Relaxed structures: I4/mmm Ca4As2O(001) on Ia-3 Lu2O3(100)

5 cells of Ca4As2O(001) on 1 of Lu2O3(100), with [120] along [001]; the film is strained by +1.1% and +1.1% in the plane and −0.3% along its normal. The learned potential PET-MAD placed the film on the substrate, for up to three pairs of terminations. DFT then relaxed up to 6 Å on each side of the interface, with the rest of the substrate held and the rest of the film rigid, and the same atoms of each slab alone.

The interface (30 As, 60 Ca, 64 Lu and 111 O atoms), relaxed in r2SCAN+rVV10:
265
Lattice="10.2395 0 0 0 10.2395 0 0 0 57.6" pbc="T T F"
O 8.641 6.395 6.995
Lu 4.771 7.437 8.2
Lu 9.754 7.615 8.202
Lu 2.535 0.127 8.537
Lu 7.916 5.096 8.451
O 1.357 8.552 8.932
O 3.85 1.578 9.171
O 9.248 3.618 9.21
O 6.37 6.756 9.151
O 3.634 6.191 9.259
O 4.071 9.027 9.295
O 8.786 9.011 9.285
O 6.956 0.855 9.423
O 6.459 3.995 9.64
O 1.242 1.13 9.732
O 9.104 6.34 9.767
Lu 5.287 0.431 10.425
Lu 7.758 2.461 10.384
Lu 5.215 5.334 10.613
Lu 2.547 7.615 10.599
Lu 7.63 7.798 10.639
Lu 10.178 9.929 10.604
Lu 2.668 2.428 10.696
Lu 10.121 4.731 10.751
O 1.131 6.339 11.605
O 9.194 1.216 11.689
O 4.031 3.875 11.658
O 6.14 9.032 11.652
O 1.57 9.105 11.913
O 3.576 1.097 11.988
O 1.256 3.55 11.983
O 8.688 4.011 12.033
O 6.685 6.244 11.973
O 6.373 1.624 12.059
O 3.877 6.683 12.075
O 8.98 8.693 12.124
Lu 7.64 0.053 12.854
Lu 2.584 5.116 12.865
Lu 4.822 2.536 13.205
Lu 9.899 2.548 13.213
Lu 0.331 7.689 13.197
Lu 5.445 7.681 13.196
Lu 2.564 10.225 13.532
Lu 7.667 5.125 13.552
O 1.23 1.562 14.338
O 6.349 3.558 14.338
O 9.01 6.682 14.338
O 3.89 8.678 14.338
O 8.678 1.11 14.458
O 3.558 4.01 14.458
O 1.562 6.229 14.458
O 6.682 9.13 14.458
O 4.01 1.23 14.79
O 9.13 3.89 14.79
O 6.229 6.349 14.79
O 1.11 9.01 14.79
Lu 0 0.339 15.788
Lu 2.56 2.56 15.788
Lu 7.68 2.56 15.788
Lu 5.12 4.78 15.788
Lu 0 5.459 15.788
Lu 2.56 7.68 15.788
Lu 7.68 7.68 15.788
Lu 5.12 9.9 15.788
O 6.229 1.23 16.786
O 1.11 3.89 16.786
O 4.01 6.349 16.786
O 9.13 9.01 16.786
O 1.562 1.11 17.118
O 6.682 4.01 17.118
O 8.678 6.229 17.118
O 3.558 9.13 17.118
O 9.01 1.562 17.238
O 3.89 3.558 17.238
O 1.23 6.682 17.238
O 6.349 8.678 17.238
Lu 7.68 0 18.009
Lu 2.56 5.12 18.009
Lu 0.339 2.56 18.348
Lu 5.459 2.56 18.348
Lu 4.78 7.68 18.348
Lu 9.9 7.68 18.348
Lu 2.56 0 18.688
Lu 7.68 5.12 18.688
O 3.89 1.562 19.458
O 9.01 3.558 19.458
O 6.349 6.682 19.458
O 1.23 8.678 19.458
O 6.682 1.11 19.578
O 1.562 4.01 19.578
O 3.558 6.229 19.578
O 8.678 9.13 19.578
O 1.11 1.23 19.91
O 6.229 3.89 19.91
O 9.13 6.349 19.91
O 4.01 9.01 19.91
Lu 5.12 0.339 20.908
Lu 2.56 2.56 20.908
Lu 7.68 2.56 20.908
Lu 0 4.78 20.908
Lu 5.12 5.459 20.908
Lu 2.56 7.68 20.908
Lu 7.68 7.68 20.908
Lu 0 9.9 20.908
O 9.13 1.23 21.906
O 4.01 3.89 21.906
O 1.11 6.349 21.906
O 6.229 9.01 21.906
O 3.558 1.11 22.238
O 8.678 4.01 22.238
O 6.682 6.229 22.238
O 1.562 9.13 22.238
O 6.349 1.562 22.358
O 1.23 3.558 22.358
O 3.89 6.682 22.358
O 9.01 8.678 22.358
Lu 7.677 0.016 23.114
Lu 2.559 5.118 23.15
Lu 5.418 7.704 23.434
Lu 4.766 2.562 23.46
Lu 9.927 2.56 23.469
Lu 0.349 7.674 23.466
Lu 2.571 0.011 23.791
Lu 7.693 5.133 23.795
O 6.355 3.588 24.477
O 1.272 1.568 24.604
O 3.873 8.695 24.597
O 8.696 1.113 24.723
O 3.555 3.969 24.747
O 1.605 6.292 24.675
O 9.004 6.687 24.696
O 6.635 9.163 24.678
O 4.029 1.22 25.027
O 9.156 3.86 25.033
O 6.206 6.385 24.972
O 1.087 9.044 24.996
Lu 7.607 2.599 25.946
Lu 7.576 7.806 25.918
Lu 0.008 0.287 25.97
Lu 5.103 4.885 25.969
Lu 0.043 5.462 26.045
Lu 2.62 2.482 26.121
Lu 2.511 7.772 26.081
Lu 5.022 9.89 26.104
O 1.392 4.018 26.848
O 8.918 9.154 26.88
O 6.231 1.182 27.007
O 3.948 6.381 27.037
O 6.606 4.046 27.089
O 1.193 1.335 27.403
O 1.168 6.787 27.429
O 6.286 8.585 27.429
O 3.39 9.275 27.423
O 3.913 3.516 27.828
O 9.406 4.977 27.913
O 8.491 1.836 28.069
Lu 2.558 5.306 28.095
Lu 10.211 3.058 28.203
Lu 7.616 10.043 28.209
Lu 5.797 2.763 28.425
Ca 4.708 7.889 28.79
Ca 2.163 0.138 29.063
Ca 9.922 6.669 29.196
As 5.002 0.697 30.444
Ca 8.204 1.841 30.547
Ca 3.745 3.62 30.569
As 6.749 4.486 30.641
As 2.72 6.598 30.615
As 8.971 9.095 30.578
As 0.904 2.701 30.738
Ca 7.899 6.803 32.569
Ca 0.751 7.833 32.688
Ca 3.848 8.79 32.655
Ca 6.907 9.812 32.715
Ca 10.056 0.599 32.845
O 7.997 1.679 32.829
O 3.809 3.682 32.837
Ca 8.959 3.819 32.835
Ca 1.728 4.794 32.827
Ca 4.899 5.78 32.757
Ca 2.813 1.592 32.865
Ca 5.91 2.676 32.87
O 9.94 5.824 33.006
O 5.886 7.808 33.002
O 1.84 9.82 33.029
As 4.87 0.643 34.829
As 0.774 2.691 34.829
As 6.918 4.738 34.829
As 2.822 6.786 34.829
As 8.966 8.834 34.829
Ca 7.941 1.667 35.359
Ca 3.845 3.715 35.359
Ca 9.989 5.763 35.359
Ca 5.893 7.811 35.359
Ca 1.797 9.859 35.359
Ca 4.869 0.643 37.773
Ca 0.773 2.691 37.773
Ca 6.917 4.739 37.773
Ca 2.821 6.786 37.773
Ca 8.965 8.834 37.773
As 7.941 1.667 38.304
As 3.845 3.715 38.304
As 9.988 5.763 38.304
As 5.893 7.811 38.304
As 1.797 9.858 38.304
O 4.869 0.642 40.392
Ca 9.988 0.642 40.394
Ca 2.821 1.667 40.394
O 0.773 2.69 40.392
Ca 5.892 2.69 40.394
Ca 8.965 3.715 40.394
Ca 1.797 4.738 40.394
O 6.917 4.738 40.392
Ca 4.869 5.762 40.394
O 2.821 6.786 40.392
Ca 7.94 6.786 40.394
Ca 0.773 7.81 40.394
Ca 3.845 8.834 40.394
O 8.965 8.834 40.392
Ca 6.917 9.858 40.394
As 7.942 1.667 42.483
As 3.846 3.714 42.483
As 9.989 5.762 42.483
As 5.894 7.81 42.483
As 1.798 9.858 42.483
Ca 4.869 0.643 43.014
Ca 0.773 2.691 43.014
Ca 6.917 4.739 43.014
Ca 2.821 6.787 43.014
Ca 8.965 8.835 43.014
Ca 7.941 1.667 45.427
Ca 3.845 3.715 45.427
Ca 9.989 5.762 45.427
Ca 5.893 7.81 45.427
Ca 1.797 9.858 45.427
As 4.869 0.643 45.958
As 0.773 2.691 45.958
As 6.917 4.739 45.958
As 2.821 6.787 45.958
As 8.964 8.835 45.958
Ca 9.987 0.645 48.042
Ca 2.818 1.668 48.04
Ca 5.891 2.693 48.042
Ca 8.961 3.716 48.04
Ca 1.795 4.74 48.042
Ca 4.866 5.764 48.04
Ca 7.939 6.788 48.042
Ca 0.77 7.812 48.04
Ca 3.843 8.836 48.042
Ca 6.914 9.86 48.04
O 7.94 1.668 48.086
O 3.844 3.716 48.086
O 9.988 5.764 48.086
O 5.892 7.811 48.086
O 1.796 9.859 48.086
As 4.868 0.647 50.14
As 0.772 2.695 50.14
As 6.916 4.743 50.14
As 2.82 6.791 50.14
As 8.964 8.839 50.14
Ca 7.942 1.663 50.538
Ca 3.846 3.711 50.538
Ca 9.99 5.759 50.538
Ca 5.894 7.807 50.538
Ca 1.798 9.855 50.538

The strained slab of I4/mmm Ca4As2O(001) alone (30 As, 60 Ca and 15 O atoms), relaxed in r2SCAN+rVV10:
105
Lattice="10.2395 0 0 0 10.2395 0 0 0 33.6" pbc="T T F"
Ca 3.86 3.719 6.649
Ca 10.008 5.77 6.649
Ca 5.903 7.816 6.65
Ca 1.81 9.856 6.65
Ca 7.957 1.665 6.651
As 4.886 0.634 7.05
As 0.79 2.679 7.051
As 6.931 4.73 7.051
As 2.836 6.778 7.05
As 8.983 8.825 7.051
Ca 10.006 0.639 9.149
Ca 2.839 1.661 9.146
O 7.957 1.661 9.093
Ca 5.909 2.684 9.145
O 3.86 3.709 9.09
Ca 8.979 3.71 9.146
Ca 1.811 4.73 9.147
Ca 4.884 5.757 9.148
O 10.004 5.757 9.092
Ca 7.955 6.779 9.144
O 5.908 7.805 9.092
Ca 3.86 8.829 9.149
O 1.813 9.852 9.097
Ca 6.933 9.852 9.148
Ca 0.789 7.806 9.151
As 4.886 0.637 11.242
As 0.79 2.685 11.242
As 6.934 4.733 11.242
As 2.838 6.781 11.242
As 8.982 8.828 11.242
Ca 7.957 1.662 11.772
Ca 3.861 3.71 11.772
Ca 10.005 5.758 11.772
Ca 5.909 7.805 11.772
Ca 1.813 9.853 11.772
Ca 4.885 0.637 14.186
Ca 0.79 2.685 14.186
Ca 6.933 4.733 14.186
Ca 2.837 6.781 14.186
Ca 8.981 8.829 14.186
As 7.957 1.661 14.717
As 3.861 3.709 14.717
As 10.004 5.757 14.717
As 5.909 7.805 14.717
As 1.813 9.853 14.717
O 4.885 0.636 16.805
Ca 10.004 0.637 16.807
Ca 2.837 1.661 16.807
O 0.789 2.684 16.805
Ca 5.909 2.685 16.807
Ca 8.981 3.709 16.807
Ca 1.813 4.733 16.807
O 6.933 4.732 16.805
Ca 4.885 5.757 16.807
O 2.837 6.78 16.805
Ca 7.956 6.78 16.807
Ca 0.789 7.805 16.807
Ca 3.861 8.828 16.807
O 8.981 8.828 16.805
Ca 6.933 9.852 16.807
As 7.958 1.661 18.896
As 3.862 3.709 18.896
As 10.006 5.757 18.896
As 5.91 7.804 18.896
As 1.814 9.852 18.896
Ca 4.885 0.638 19.427
Ca 0.79 2.686 19.427
Ca 6.933 4.734 19.427
Ca 2.837 6.781 19.427
Ca 8.981 8.829 19.427
Ca 7.957 1.661 21.84
Ca 3.861 3.709 21.84
Ca 10.005 5.757 21.84
Ca 5.909 7.805 21.84
Ca 1.813 9.852 21.84
As 4.885 0.637 22.371
As 0.789 2.685 22.371
As 6.933 4.733 22.371
As 2.837 6.781 22.371
As 8.98 8.829 22.371
Ca 10.003 0.639 24.455
Ca 2.834 1.662 24.453
O 7.956 1.662 24.499
Ca 5.907 2.687 24.455
O 3.86 3.71 24.499
Ca 8.978 3.71 24.453
Ca 1.812 4.735 24.455
Ca 4.882 5.758 24.453
O 10.004 5.758 24.499
Ca 7.955 6.783 24.455
Ca 0.786 7.806 24.453
O 5.908 7.806 24.499
Ca 3.859 8.831 24.455
O 1.812 9.854 24.499
Ca 6.93 9.854 24.453
As 4.884 0.642 26.553
As 0.788 2.69 26.553
As 6.932 4.738 26.553
As 2.836 6.785 26.553
As 8.98 8.833 26.553
Ca 7.958 1.657 26.951
Ca 3.862 3.705 26.951
Ca 10.006 5.753 26.951
Ca 5.91 7.801 26.951
Ca 1.814 9.849 26.951

The interface (30 As, 60 Ca, 64 Lu and 111 O atoms), relaxed in r2SCAN+rVV10:
265
Lattice="10.2395 0 0 0 10.2395 0 0 0 57.6" pbc="T T F"
O 6.517 3.846 6.88
O 8.832 6.405 6.877
Lu 7.676 5.127 8.019
Lu 5.659 2.553 8.113
Lu 9.704 7.688 8.116
Lu 2.559 0.004 8.506
O 3.798 1.747 8.901
O 1.325 8.504 8.9
O 6.686 1.093 9.189
O 9.054 3.707 9.173
O 6.299 6.54 9.17
O 8.674 9.147 9.187
O 1.27 1.055 9.68
O 6.228 3.75 9.719
O 9.127 6.491 9.716
O 3.849 9.192 9.681
Lu 7.818 2.479 10.412
Lu 7.538 7.766 10.41
Lu 5.226 0.359 10.521
Lu 10.132 9.886 10.521
Lu 2.593 2.447 10.607
Lu 9.99 4.841 10.638
Lu 5.369 5.402 10.638
Lu 2.527 7.798 10.607
O 9.189 1.201 11.603
O 3.978 3.891 11.558
O 1.143 6.353 11.557
O 6.17 9.043 11.604
O 3.575 1.12 11.886
O 1.203 3.571 11.854
O 3.92 6.671 11.853
O 1.545 9.122 11.886
O 6.389 1.565 12.033
O 8.62 3.979 11.968
O 6.742 6.266 11.966
O 8.974 8.679 12.033
Lu 2.561 5.123 12.745
Lu 7.679 0.001 12.815
Lu 4.814 2.562 13.124
Lu 9.9 2.554 13.133
Lu 0.304 7.681 13.125
Lu 5.458 7.688 13.131
Lu 2.559 0 13.479
Lu 7.678 5.121 13.519
O 1.23 1.562 14.267
O 6.349 3.558 14.267
O 9.01 6.682 14.267
O 3.89 8.678 14.267
O 8.678 1.11 14.387
O 3.558 4.01 14.387
O 1.562 6.229 14.387
O 6.682 9.13 14.387
O 4.01 1.23 14.72
O 9.13 3.89 14.72
O 6.229 6.349 14.72
O 1.11 9.01 14.72
Lu 0 0.339 15.717
Lu 2.56 2.56 15.717
Lu 7.68 2.56 15.717
Lu 5.12 4.78 15.717
Lu 0 5.459 15.717
Lu 2.56 7.68 15.717
Lu 7.68 7.68 15.717
Lu 5.12 9.9 15.717
O 6.229 1.23 16.715
O 1.11 3.89 16.715
O 4.01 6.349 16.715
O 9.13 9.01 16.715
O 1.562 1.11 17.047
O 6.682 4.01 17.047
O 8.678 6.229 17.047
O 3.558 9.13 17.047
O 9.01 1.562 17.168
O 3.89 3.558 17.168
O 1.23 6.682 17.168
O 6.349 8.678 17.168
Lu 7.68 0 17.938
Lu 2.56 5.12 17.938
Lu 0.339 2.56 18.277
Lu 5.459 2.56 18.277
Lu 4.78 7.68 18.277
Lu 9.9 7.68 18.277
Lu 2.56 0 18.617
Lu 7.68 5.12 18.617
O 3.89 1.562 19.387
O 9.01 3.558 19.387
O 6.349 6.682 19.387
O 1.23 8.678 19.387
O 6.682 1.11 19.507
O 1.562 4.01 19.507
O 3.558 6.229 19.507
O 8.678 9.13 19.507
O 1.11 1.23 19.839
O 6.229 3.89 19.839
O 9.13 6.349 19.839
O 4.01 9.01 19.839
Lu 5.12 0.339 20.837
Lu 2.56 2.56 20.837
Lu 7.68 2.56 20.837
Lu 0 4.78 20.837
Lu 5.12 5.459 20.837
Lu 2.56 7.68 20.837
Lu 7.68 7.68 20.837
Lu 0 9.9 20.837
O 9.13 1.23 21.835
O 4.01 3.89 21.835
O 1.11 6.349 21.835
O 6.229 9.01 21.835
O 3.558 1.11 22.167
O 8.678 4.01 22.167
O 6.682 6.229 22.167
O 1.562 9.13 22.167
O 6.349 1.562 22.287
O 1.23 3.558 22.287
O 3.89 6.682 22.287
O 9.01 8.678 22.287
Lu 2.54 5.108 23.033
Lu 7.689 0.026 23.065
Lu 4.793 2.564 23.407
Lu 9.919 2.556 23.374
Lu 0.306 7.647 23.413
Lu 5.465 7.68 23.394
Lu 2.561 0.003 23.715
Lu 7.679 5.136 23.771
O 3.923 8.719 24.422
O 1.258 1.568 24.513
O 1.506 6.164 24.542
O 8.645 1.181 24.636
O 3.548 4.002 24.622
O 6.358 3.596 24.674
O 8.962 6.691 24.695
O 6.703 9.146 24.679
O 9.15 3.888 24.823
O 4.043 1.242 24.938
O 1.091 9.005 24.898
O 6.234 6.367 25.011
Lu 2.544 7.634 25.797
Lu 0.003 0.347 25.907
Lu 4.98 4.78 25.915
Lu 10.201 5.346 26.023
Lu 7.62 7.825 25.997
Lu 5.085 9.969 25.987
Lu 2.604 2.458 26.058
Lu 7.83 2.69 26.058
O 3.965 6.354 26.845
O 1.28 3.923 26.917
O 9.088 9.07 26.989
O 6.268 1.311 27.073
O 1.054 6.731 27.122
O 3.472 9.139 27.071
O 1.378 1.218 27.326
O 9.024 1.51 27.303
O 4.013 3.555 27.422
O 8.818 4.273 27.558
O 6.327 8.713 27.556
Lu 7.71 0.134 28.09
Lu 2.55 5.233 28.065
Lu 0.171 2.708 28.286
Lu 4.439 7.916 28.45
Ca 0.917 8.55 28.453
Ca 4.973 2.225 29.023
O 2.63 7.133 28.963
Ca 8.456 5.081 29.704
As 7.645 1.568 30.555
As 1.429 3.927 30.56
As 5.594 5.848 30.577
Ca 6.725 8.654 30.672
As 3.843 9.755 30.695
As 9.596 7.723 30.807
Ca 2.316 6.765 30.922
Ca 2.556 1.634 32.57
Ca 9.715 2.65 32.694
Ca 6.609 3.656 32.712
Ca 5.601 0.661 32.877
Ca 3.582 4.65 32.922
O 6.677 8.797 32.929
Ca 8.754 9.883 32.852
O 8.639 4.655 33.043
Ca 0.4 5.683 33.016
Ca 7.67 6.696 32.969
Ca 4.59 7.809 32.999
Ca 1.492 8.907 32.962
O 0.528 0.665 33.105
O 4.567 2.665 33.08
O 2.518 6.764 33.122
As 7.655 1.639 34.926
As 1.511 3.687 34.926
As 5.607 5.735 34.926
As 9.703 7.783 34.926
As 3.559 9.831 34.926
Ca 0.487 0.615 35.456
Ca 4.583 2.662 35.456
Ca 8.678 4.71 35.456
Ca 2.535 6.758 35.456
Ca 6.63 8.806 35.456
Ca 7.654 1.639 37.87
Ca 1.511 3.687 37.87
Ca 5.606 5.735 37.87
Ca 9.702 7.783 37.87
Ca 3.559 9.831 37.87
As 0.486 0.615 38.401
As 4.582 2.663 38.401
As 8.678 4.711 38.401
As 2.534 6.759 38.401
As 6.63 8.807 38.401
Ca 5.606 0.615 40.491
Ca 2.534 1.639 40.491
O 7.654 1.64 40.489
Ca 9.702 2.663 40.491
O 1.511 3.688 40.489
Ca 6.63 3.687 40.491
Ca 3.558 4.711 40.491
Ca 0.486 5.735 40.491
O 5.606 5.736 40.489
Ca 7.654 6.759 40.491
Ca 4.582 7.783 40.491
O 9.702 7.783 40.489
Ca 1.511 8.807 40.491
O 3.558 9.831 40.489
Ca 8.678 9.831 40.491
As 0.487 0.615 42.58
As 4.583 2.663 42.58
As 8.679 4.711 42.58
As 2.535 6.759 42.58
As 6.631 8.807 42.58
Ca 7.654 1.639 43.111
Ca 1.511 3.686 43.111
Ca 5.606 5.734 43.111
Ca 9.702 7.782 43.111
Ca 3.559 9.83 43.111
Ca 0.487 0.615 45.524
Ca 4.583 2.663 45.524
Ca 8.678 4.711 45.524
Ca 2.535 6.759 45.524
Ca 6.63 8.807 45.524
As 7.654 1.639 46.055
As 1.51 3.687 46.055
As 5.606 5.735 46.055
As 9.702 7.783 46.055
As 3.558 9.831 46.055
Ca 5.603 0.614 48.137
Ca 2.533 1.637 48.139
Ca 9.699 2.662 48.137
Ca 6.628 3.685 48.139
Ca 3.555 4.71 48.137
Ca 0.485 5.733 48.139
Ca 7.651 6.758 48.137
Ca 4.581 7.781 48.139
Ca 1.507 8.806 48.137
Ca 8.676 9.829 48.139
O 0.486 0.614 48.183
O 4.582 2.662 48.183
O 8.677 4.71 48.183
O 2.534 6.758 48.183
O 6.63 8.806 48.183
As 7.653 1.634 50.237
As 1.51 3.682 50.237
As 5.605 5.73 50.237
As 9.701 7.778 50.237
As 3.557 9.826 50.237
Ca 0.488 0.619 50.635
Ca 4.583 2.667 50.635
Ca 8.679 4.715 50.635
Ca 2.535 6.762 50.635
Ca 6.631 8.81 50.635
